Relaxed structures: P-62m TaN(10-11) on Pmc21 AlGaN2(100) [wurtzite (11-20)]

2 cells of TaN(10-11) on 2 of AlGaN2(100), with [1-210] along [001]; the film is strained by +1.5% and −2.0% in the plane and +0.4% along its normal. The learned potential PET-MAD placed the film on the substrate, for up to three pairs of terminations. DFT then relaxed up to 6 Å on each side of the interface, with the rest of the substrate held and the rest of the film rigid, and the same atoms of each slab alone.

The interface (24 Al, 24 Ga, 78 N and 30 Ta atoms), relaxed in r2SCAN+rVV10:
156
Lattice="5.0877 0 0 0 10.8702 0 0 0 43.2" pbc="T T F"
N 0.616 0.947 6.541
N 3.158 4.485 6.542
N 0.616 6.382 6.541
N 3.158 9.92 6.542
Ga 2.424 0.736 6.721
Ga 4.968 4.695 6.721
Ga 2.424 6.171 6.721
Ga 4.968 10.13 6.721
Al 0.004 1.836 8.049
Al 2.545 3.597 8.048
Al 0.004 7.271 8.049
Al 2.545 9.032 8.048
N 3.204 1.845 8.074
N 0.656 3.588 8.075
N 3.204 7.28 8.074
N 0.656 9.024 8.075
Ga 2.541 0.906 9.674
N 0.579 0.953 9.651
N 3.122 4.481 9.65
Ga 5.083 4.528 9.675
Ga 2.541 6.341 9.674
N 0.579 6.388 9.651
N 3.122 9.916 9.65
Ga 5.083 9.963 9.675
Al 5.086 1.818 11.226
N 3.194 1.85 11.224
N 0.649 3.585 11.225
Al 2.541 3.617 11.225
N 3.194 7.285 11.224
Al 5.086 7.253 11.226
N 0.649 9.02 11.225
Al 2.541 9.052 11.225
N 0.58 0.944 12.793
Ga 2.542 0.915 12.793
N 3.124 4.491 12.793
Ga 5.086 4.52 12.793
N 0.58 6.379 12.793
Ga 2.542 6.35 12.793
N 3.124 9.926 12.793
Ga 5.086 9.955 12.793
Al 0 1.816 14.364
N 3.199 1.854 14.364
N 0.655 3.581 14.364
Al 2.544 3.619 14.364
Al 0 7.251 14.364
N 3.199 7.289 14.364
N 0.655 9.017 14.364
Al 2.544 9.054 14.364
N 0.58 0.944 15.935
Ga 2.542 0.915 15.935
N 3.124 4.491 15.935
Ga 5.086 4.52 15.935
N 0.58 6.379 15.935
Ga 2.542 6.35 15.935
N 3.124 9.926 15.935
Ga 5.086 9.955 15.935
Al 0 1.816 17.506
N 3.199 1.854 17.506
N 0.655 3.581 17.506
Al 2.544 3.619 17.506
Al 0 7.251 17.506
N 3.199 7.289 17.506
N 0.655 9.017 17.506
Al 2.544 9.054 17.506
N 0.589 0.937 19.076
Ga 2.549 0.929 19.083
Ga 0.013 4.52 19.075
N 3.145 4.505 19.062
N 0.582 6.377 19.078
Ga 2.542 6.351 19.08
N 3.117 9.94 19.053
Ga 5.074 9.952 19.084
Al 0.034 1.816 20.648
N 3.231 1.89 20.646
N 0.708 3.585 20.634
Al 2.598 3.657 20.644
Al 5.062 7.236 20.649
N 3.173 7.29 20.65
Al 2.494 9.052 20.588
N 0.602 9.003 20.676
N 3.023 9.999 22.086
N 0.615 0.854 22.185
Ga 2.571 0.962 22.214
Ga 0.124 4.505 22.235
N 3.251 4.571 22.198
N 0.593 6.376 22.232
Ga 2.543 6.427 22.298
Ga 4.929 9.919 22.254
N 0.938 3.372 23.61
Al 2.191 9.229 23.558
Al 0.152 1.719 23.725
Al 2.836 3.609 23.718
N 3.117 7.619 23.702
N 3.38 1.816 23.78
Al 4.931 7.156 23.768
N 0.363 9.069 23.958
N 2.664 10.355 25.018
N 5.086 5.442 25.122
Ta 0.968 3.675 25.622
N 0.419 1.349 25.705
Ta 3.676 8.662 25.669
Ta 3.47 1.18 25.862
Ta 1.107 6.702 26.203
N 3.086 6.745 26.236
Ta 1.093 10.075 26.335
Ta 3.567 4.764 26.398
N 2.564 2.758 26.867
N 0.113 8.25 27.024
N 0.013 3.637 27.504
N 2.621 9.079 27.507
Ta 1.007 1.775 27.93
Ta 3.607 7.242 28.13
N 0.513 10.597 28.406
Ta 3.583 10.591 28.436
Ta 1.03 5.134 28.495
N 3.046 5.143 28.493
Ta 3.564 3.067 28.817
Ta 1.061 8.544 28.872
N 2.579 1.228 29.368
N 0.069 6.661 29.452
N 0.05 2.063 29.905
N 2.594 7.492 29.976
Ta 1.041 0.214 30.465
Ta 3.591 5.62 30.503
Ta 1.031 3.566 30.898
N 3.049 3.563 30.896
N 0.505 8.998 30.896
Ta 3.575 9.001 30.898
Ta 3.581 1.487 31.304
Ta 1.037 6.923 31.304
N 0.06 5.069 31.856
N 2.604 10.504 31.856
N 0.06 0.467 32.387
N 2.604 5.902 32.387
Ta 3.585 4.055 32.947
Ta 1.041 9.49 32.947
N 3.047 1.978 33.345
N 0.503 7.414 33.345
Ta 1.035 1.951 33.367
Ta 3.579 7.386 33.367
Ta 1.044 5.346 33.756
Ta 3.587 10.781 33.756
N 0.065 3.495 34.29
N 2.609 8.93 34.29
N 2.635 4.352 34.854
N 0.091 9.787 34.854
Ta 3.564 2.359 35.387
Ta 1.02 7.794 35.387
Ta 1.02 0.524 35.785
Ta 3.563 5.959 35.785
N 3.004 0.314 35.874
N 0.46 5.75 35.874
Ta 1.014 3.676 36.066
Ta 3.558 9.111 36.066
N 0.086 2.036 36.679
N 2.63 7.471 36.679

The strained slab of P-62m TaN(10-11) alone (30 N and 30 Ta atoms), relaxed in r2SCAN+rVV10:
60
Lattice="5.0877 0 0 0 10.8702 0 0 0 25.6" pbc="T T F"
N 0.06 5.14 7.047
N 2.604 10.575 7.047
Ta 0.994 3.503 7.609
Ta 3.538 8.938 7.609
Ta 3.545 1.218 7.941
N 0.452 1.38 7.884
Ta 1.002 6.653 7.942
N 2.996 6.815 7.884
Ta 3.531 4.764 8.285
Ta 0.987 10.199 8.285
N 2.597 2.799 8.879
N 0.053 8.234 8.879
N 0.034 3.669 9.409
N 2.578 9.104 9.409
Ta 1.022 1.808 9.935
Ta 3.566 7.243 9.935
Ta 1.021 5.177 10.361
N 3.038 5.17 10.355
N 0.494 10.605 10.355
Ta 3.565 10.612 10.361
Ta 3.567 3.108 10.753
Ta 1.023 8.543 10.753
N 2.58 1.255 11.315
N 0.036 6.69 11.315
N 0.035 2.081 11.843
N 2.579 7.516 11.843
Ta 1.027 0.224 12.384
Ta 3.571 5.659 12.384
Ta 1.014 3.589 12.799
N 3.031 3.586 12.797
N 0.488 9.021 12.797
Ta 3.558 9.024 12.799
Ta 3.564 1.51 13.204
Ta 1.02 6.946 13.204
N 0.043 5.092 13.756
N 2.587 10.527 13.756
N 0.043 0.49 14.288
N 2.587 5.925 14.288
Ta 3.568 4.078 14.848
Ta 1.024 9.513 14.848
N 3.03 2.001 15.245
N 0.486 7.436 15.245
Ta 1.018 1.974 15.268
Ta 3.562 7.409 15.268
Ta 1.026 5.369 15.657
Ta 3.57 10.804 15.657
N 0.048 3.518 16.191
N 2.592 8.953 16.191
N 2.617 4.375 16.754
N 0.073 9.81 16.754
Ta 3.547 2.382 17.288
Ta 1.003 7.817 17.288
Ta 1.002 0.547 17.686
Ta 3.546 5.982 17.686
N 2.987 0.337 17.775
N 0.443 5.772 17.775
Ta 0.997 3.699 17.966
Ta 3.541 9.134 17.966
N 0.069 2.059 18.579
N 2.613 7.494 18.579

The interface (24 Al, 24 Ga, 78 N and 30 Ta atoms), relaxed in r2SCAN+rVV10:
156
Lattice="5.0877 0 0 0 10.8702 0 0 0 43.2" pbc="T T F"
N 3.234 1.844 6.504
N 0.689 3.591 6.504
N 3.234 7.279 6.504
N 0.689 9.027 6.504
Al 4.994 1.993 6.716
Al 2.449 3.441 6.719
Al 4.994 7.428 6.716
Al 2.449 8.876 6.719
Ga 2.554 0.9 8.02
Ga 0.01 4.534 8.022
Ga 2.554 6.335 8.02
Ga 0.01 9.969 8.022
N 0.597 0.937 8.072
N 3.14 4.497 8.074
N 0.597 6.372 8.072
N 3.14 9.932 8.074
N 3.195 1.842 9.638
N 0.65 3.593 9.638
N 3.195 7.277 9.638
N 0.65 9.028 9.638
Al 0.003 1.819 9.663
Al 2.546 3.615 9.664
Al 0.003 7.254 9.663
Al 2.546 9.05 9.664
N 0.588 0.94 11.216
Ga 2.547 0.913 11.212
Ga 0.003 4.521 11.212
N 3.132 4.494 11.216
Ga 2.547 6.348 11.212
N 0.588 6.375 11.216
N 3.132 9.929 11.216
Ga 0.003 9.956 11.212
Al 0 1.816 12.781
N 3.199 1.854 12.781
N 0.655 3.581 12.781
Al 2.544 3.619 12.781
Al 0 7.251 12.781
N 3.199 7.289 12.781
N 0.655 9.017 12.781
Al 2.544 9.054 12.781
N 0.58 0.944 14.352
Ga 2.542 0.915 14.352
N 3.124 4.491 14.352
Ga 5.086 4.52 14.352
N 0.58 6.379 14.352
Ga 2.542 6.35 14.352
N 3.124 9.926 14.352
Ga 5.086 9.955 14.352
Al 0 1.816 15.922
N 3.199 1.854 15.922
N 0.655 3.581 15.922
Al 2.544 3.619 15.922
Al 0 7.251 15.922
N 3.199 7.289 15.922
N 0.655 9.017 15.922
Al 2.544 9.054 15.922
N 0.58 0.944 17.493
Ga 2.542 0.915 17.493
N 3.124 4.491 17.493
Ga 5.086 4.52 17.493
N 0.58 6.379 17.493
Ga 2.542 6.35 17.493
N 3.124 9.926 17.493
Ga 5.086 9.955 17.493
N 3.186 7.296 19.039
Al 0.009 1.82 19.067
N 3.206 1.854 19.068
N 0.654 3.583 19.067
Al 2.544 3.613 19.069
Al 5.074 7.243 19.062
N 0.65 9.016 19.065
Al 2.542 9.07 19.067
N 0.611 0.965 20.64
N 0.539 6.329 20.63
Ga 2.494 6.319 20.554
Ga 0.007 9.985 20.61
N 3.138 9.987 20.626
Ga 2.571 0.969 20.671
N 3.11 4.471 20.65
Ga 5.068 4.474 20.654
N 3.115 7.357 22.032
N 0.668 8.914 22.105
Al 4.952 7.221 22.166
Al 2.538 9.097 22.167
Al 0.089 1.774 22.276
N 3.28 1.897 22.275
N 0.669 3.573 22.27
Al 2.565 3.682 22.307
Ga 2.21 6.542 23.47
N 0.809 0.597 23.589
N 3.068 4.827 23.693
Ga 0.045 9.746 23.651
Ga 2.789 0.889 23.83
Ga 5.052 4.563 23.779
N 0.323 6.522 23.835
N 3.229 9.819 23.787
N 2.604 7.465 25.129
N 4.973 2.35 25.289
Ta 3.509 5.683 25.65
Ta 0.884 0.67 25.654
N 0.342 9.299 25.807
Ta 3.409 9.138 25.903
Ta 0.93 3.75 26.185
N 2.906 3.781 26.242
Ta 0.972 7.169 26.355
Ta 3.447 1.802 26.472
N 2.479 10.686 26.918
N 5.044 5.318 27.03
N 2.485 6.13 27.532
N 4.997 0.691 27.554
Ta 0.901 9.701 27.985
Ta 3.47 4.292 28.143
N 0.391 7.648 28.44
Ta 0.897 2.187 28.546
N 2.912 2.195 28.536
Ta 3.462 7.633 28.469
Ta 3.449 0.116 28.861
Ta 0.924 5.59 28.888
N 2.466 9.14 29.409
N 5.023 3.717 29.482
N 5.018 9.979 29.949
N 2.467 4.548 30.002
Ta 3.463 2.681 30.536
Ta 0.92 8.13 30.5
Ta 0.908 0.617 30.932
N 2.926 0.615 30.929
N 0.382 6.05 30.929
Ta 3.452 6.052 30.932
Ta 0.914 3.974 31.337
Ta 3.458 9.409 31.337
N 5.025 2.12 31.889
N 2.481 7.556 31.889
N 2.481 2.953 32.421
N 5.025 8.388 32.421
Ta 3.462 1.107 32.981
Ta 0.918 6.542 32.981
Ta 3.456 4.438 33.4
N 0.38 4.465 33.378
Ta 0.912 9.873 33.4
N 2.924 9.9 33.378
Ta 0.92 2.398 33.789
Ta 3.464 7.833 33.789
N 5.03 0.547 34.324
N 2.486 5.982 34.324
N 2.511 1.404 34.887
N 5.055 6.839 34.887
Ta 0.897 4.846 35.421
Ta 3.441 10.281 35.421
Ta 3.44 3.011 35.819
Ta 0.896 8.446 35.819
N 0.337 2.801 35.908
N 2.881 8.236 35.908
Ta 0.891 0.727 36.099
Ta 3.435 6.163 36.099
N 2.507 4.523 36.712
N 5.051 9.958 36.712
